Relaxed surfaces of Ga2Al3O8 (C2/m)

Miller indices refer to the conventional cell with roughly a = 9.8 Å, b = 5.8 Å, c = 5.0 Å, beta = 111.5°. A slab's termination, or an adsorbate's site, needn't be the most stable one. Unless it was free, the lattice is the bulk crystal's, which may come from another functional.

A (111) slab (9 Al, 6 Ga and 24 O atoms, net moment 3 μB), relaxed in RPBE:
39
Lattice="5.7539 0 0 1.3727 7.5517 0 0 0 22.6209" pbc="T T F"
O 4.561 4.039 7.097
O 1.276 3.979 7.157
Al 5.737 2.728 7.63
O 1.206 1.305 7.726
O 4.478 1.35 7.827
Al 5.691 0.053 8.405
O 5.995 6.088 8.493
Ga 4.36 5.1 8.648
Ga 2.822 1.664 8.665
O 2.746 6.179 8.698
Al 1.474 4.719 8.879
O 5.866 3.43 9.394
O 2.86 3.504 9.389
O 0.139 0.464 10.167
O 2.804 0.604 10.229
Al 2.892 6.817 10.604
O 4.217 5.348 10.749
Ga 5.859 2.206 10.834
O 1.641 5.298 10.867
Al 2.946 3.954 11.31
O 4.252 2.611 11.754
Ga 5.788 5.703 11.787
O 1.675 2.561 11.872
Al 3.001 1.092 12.017
O 3.089 7.305 12.391
O 5.754 7.445 12.454
O 3.033 4.405 13.232
O 5.781 4.479 13.227
Al 4.419 3.189 13.742
O 3.147 1.73 13.923
Ga 1.533 2.809 13.973
Ga 3.071 6.244 13.956
O 5.651 1.821 14.128
Al 4.584 0.304 14.216
O 1.415 6.559 14.794
O 4.687 6.604 14.895
Al 5.909 5.18 14.991
O 1.332 3.87 15.524
O 4.617 3.93 15.464

A (111) slab with CO added as an adsorbate (9 Al, 1 C, 6 Ga and 25 O atoms, net moment 1 μB), relaxed in RPBE with the first 24 atoms held:
41
Lattice="5.7539 0 0 1.3727 7.5517 0 0 0 22.6209" pbc="T T F"
O 4.561 4.039 5.847
O 1.276 3.979 5.907
Al 5.737 2.728 6.38
O 1.206 1.305 6.476
O 4.478 1.35 6.577
Al 5.691 0.053 7.155
O 5.995 6.088 7.243
Ga 2.822 1.664 7.415
Ga 4.36 5.1 7.398
O 2.746 6.179 7.448
Al 1.474 4.719 7.629
O 5.866 3.43 8.144
O 2.86 3.504 8.139
O 0.139 0.464 8.917
O 2.804 0.604 8.979
Al 2.892 6.817 9.354
O 4.217 5.348 9.499
Ga 5.859 2.206 9.584
O 1.641 5.298 9.617
Al 2.946 3.954 10.06
O 4.252 2.611 10.504
Ga 5.788 5.703 10.537
O 1.675 2.561 10.622
Al 3.001 1.092 10.767
O 3.083 7.336 11.163
O 5.751 7.414 11.276
O 3.049 4.45 11.929
O 5.778 4.409 12.206
Al 4.296 3.173 12.52
Ga 1.448 2.774 12.611
O 3.08 1.707 12.672
Ga 3.201 6.269 12.662
Al 4.638 0.325 12.991
O 5.573 1.898 13.028
O 1.559 6.63 13.56
O 4.806 6.556 13.726
Al 6.138 5.287 13.772
O 3.936 3.818 14.334
O 1.586 3.92 14.277
C 2.855 4.175 14.994
O 2.77 4.698 16.077
